Relaxed surfaces of Ni2Cu2Te5Se (Pmmn)

Miller indices refer to the conventional cell with roughly a = 7.9 Å, b = 8.8 Å, c = 6.6 Å. A slab's termination, or an adsorbate's site, needn't be the most stable one. Unless it was free, the lattice is the bulk crystal's, which may come from another functional.

A (100) slab with O added as an adsorbate (8 Cu, 8 Ni, 1 O, 4 Se and 20 Te atoms, net moment 0.6 μB), relaxed in r2SCAN with the first 22 atoms held:
41
Lattice="6.6214 0 0 0 8.7684 0 0 0 30.1608" pbc="T T F"
Te 5.125 0.755 6.06
Te 5.125 3.629 6.06
Cu 3.402 2.192 7.244
Te 5.318 6.576 7.624
Se 1.206 2.192 7.891
Ni 6.551 0.108 8.036
Ni 6.551 4.276 8.036
Cu 2.735 2.192 9.73
Te 1.526 5.179 9.819
Cu 3.912 6.576 9.767
Te 1.526 7.974 9.819
Te 4.99 0.768 9.959
Te 4.99 3.616 9.959
Se 5.245 6.576 11.766
Te 1.381 2.192 11.88
Ni 6.578 4.449 11.853
Ni 6.578 8.703 11.853
Cu 3.817 6.576 13.658
Te 1.551 5.171 13.798
Te 1.551 7.982 13.798
Te 5.074 0.787 13.863
Te 5.074 3.597 13.863
Cu 2.824 2.195 13.984
Ni 0.047 0.049 15.825
Ni 0.045 4.335 15.824
Te 5.229 6.576 15.786
Se 1.369 2.196 15.862
Te 5.128 0.781 17.829
Cu 2.538 2.204 17.828
Te 5.12 3.603 17.83
Te 1.595 5.142 17.764
Te 1.603 8.023 17.76
Cu 3.834 6.567 17.917
O 2.562 2.21 19.69
Ni 6.577 4.498 19.664
Ni 6.588 8.658 19.661
Se 5.313 6.58 19.774
Cu 3.109 6.565 20.422
Te 0.813 2.197 20.471
Te 1.348 5.174 21.647
Te 1.381 8.008 21.638

A (100) slab with O added as an adsorbate (8 Cu, 8 Ni, 1 O, 4 Se and 20 Te atoms, net moment 1.5 μB), relaxed in r2SCAN with the first 22 atoms held:
41
Lattice="6.6214 0 0 0 8.7684 0 0 0 30.1608" pbc="T T F"
Te 5.125 0.755 6.06
Te 5.125 3.629 6.06
Cu 3.402 2.192 7.244
Te 5.318 6.576 7.624
Se 1.206 2.192 7.891
Ni 6.551 0.108 8.036
Ni 6.551 4.276 8.036
Cu 2.735 2.192 9.73
Te 1.526 5.179 9.819
Cu 3.912 6.576 9.767
Te 1.526 7.974 9.819
Te 4.99 0.768 9.959
Te 4.99 3.616 9.959
Se 5.245 6.576 11.766
Te 1.381 2.192 11.88
Ni 6.578 4.449 11.853
Ni 6.578 8.703 11.853
Cu 3.817 6.576 13.658
Te 1.551 5.171 13.798
Te 1.551 7.982 13.798
Te 5.074 0.787 13.863
Te 5.074 3.597 13.863
Cu 2.816 2.212 13.994
Ni 0.052 0.061 15.8
Ni 0.044 4.33 15.849
Te 5.241 6.586 15.788
Se 1.357 2.192 15.862
Te 1.704 5.218 17.666
Te 5.098 0.759 17.801
Cu 2.752 1.961 17.759
Te 1.605 8.071 17.775
Te 5.238 3.542 17.962
Cu 3.91 6.551 17.955
Ni 0.281 4.57 19.654
Se 5.401 6.454 19.805
Ni 6.523 8.515 19.755
Te 1.741 2.585 20.034
O 0.243 1.439 20.409
Cu 3.208 6.548 20.483
Te 1.46 7.952 21.655
Te 1.494 5.152 21.791

A (100) slab with OH added as an adsorbate (8 Cu, 1 H, 8 Ni, 1 O, 4 Se and 20 Te atoms, net moment 0.3 μB), relaxed in r2SCAN with the first 22 atoms held:
42
Lattice="6.6214 0 0 0 8.7684 0 0 0 30.1608" pbc="T T F"
Te 5.125 0.755 6.06
Te 5.125 3.629 6.06
Cu 3.402 2.192 7.244
Te 5.318 6.576 7.624
Se 1.206 2.192 7.891
Ni 6.551 0.108 8.036
Ni 6.551 4.276 8.036
Cu 2.735 2.192 9.73
Te 1.526 5.179 9.819
Cu 3.912 6.576 9.767
Te 1.526 7.974 9.819
Te 4.99 0.768 9.959
Te 4.99 3.616 9.959
Se 5.245 6.576 11.766
Te 1.381 2.192 11.88
Ni 6.578 4.449 11.853
Ni 6.578 8.703 11.853
Cu 3.817 6.576 13.658
Te 1.551 5.171 13.798
Te 1.551 7.982 13.798
Te 5.074 0.787 13.863
Te 5.074 3.597 13.863
Cu 2.809 2.196 14
Ni 0.046 0.055 15.814
Ni 0.054 4.319 15.805
Te 5.231 6.567 15.784
Se 1.365 2.188 15.88
Te 1.689 8.047 17.639
Te 5.008 3.553 17.718
Te 5.222 0.768 17.902
Cu 2.56 2.612 17.913
Te 1.521 5.201 17.867
Cu 3.859 6.492 17.94
Ni 0.276 8.699 19.604
Se 5.353 6.84 19.749
Ni 6.315 4.559 19.789
Te 1.229 2.308 20.079
H 4.189 3.513 20.944
Cu 3.464 5.88 20.857
O 4.648 4.362 20.954
Te 1.822 7.825 21.434
Te 1.219 5.133 21.804

A (100) slab (8 Cu, 8 Ni, 4 Se and 20 Te atoms), relaxed in r2SCAN with the first 22 atoms held:
40
Lattice="6.6214 0 0 0 8.7684 0 0 0 30.1608" pbc="T T F"
Te 5.125 0.755 6.06
Te 5.125 3.629 6.06
Cu 3.402 2.192 7.244
Te 5.318 6.576 7.624
Se 1.206 2.192 7.891
Ni 6.551 0.108 8.036
Ni 6.551 4.276 8.036
Cu 2.735 2.192 9.73
Te 1.526 5.179 9.819
Cu 3.912 6.576 9.767
Te 1.526 7.974 9.819
Te 4.99 0.768 9.959
Te 4.99 3.616 9.959
Se 5.245 6.576 11.766
Te 1.381 2.192 11.88
Ni 6.578 4.449 11.853
Ni 6.578 8.703 11.853
Cu 3.817 6.576 13.658
Te 1.551 5.171 13.798
Te 1.551 7.982 13.798
Te 5.074 0.787 13.863
Te 5.074 3.597 13.863
Cu 2.808 2.195 14.004
Ni 0.05 0.06 15.811
Ni 0.049 4.318 15.81
Te 5.244 6.572 15.781
Se 1.381 2.191 15.898
Te 1.643 5.152 17.702
Te 1.637 7.993 17.696
Te 5.108 0.786 17.849
Cu 2.727 2.229 17.89
Te 5.108 3.582 17.851
Cu 3.897 6.573 17.939
Ni 0.088 4.485 19.633
Ni 0.094 8.661 19.629
Se 5.429 6.569 19.774
Te 1.324 2.192 20.034
Cu 3.24 6.56 20.438
Te 1.505 5.134 21.618
Te 1.513 8.005 21.61
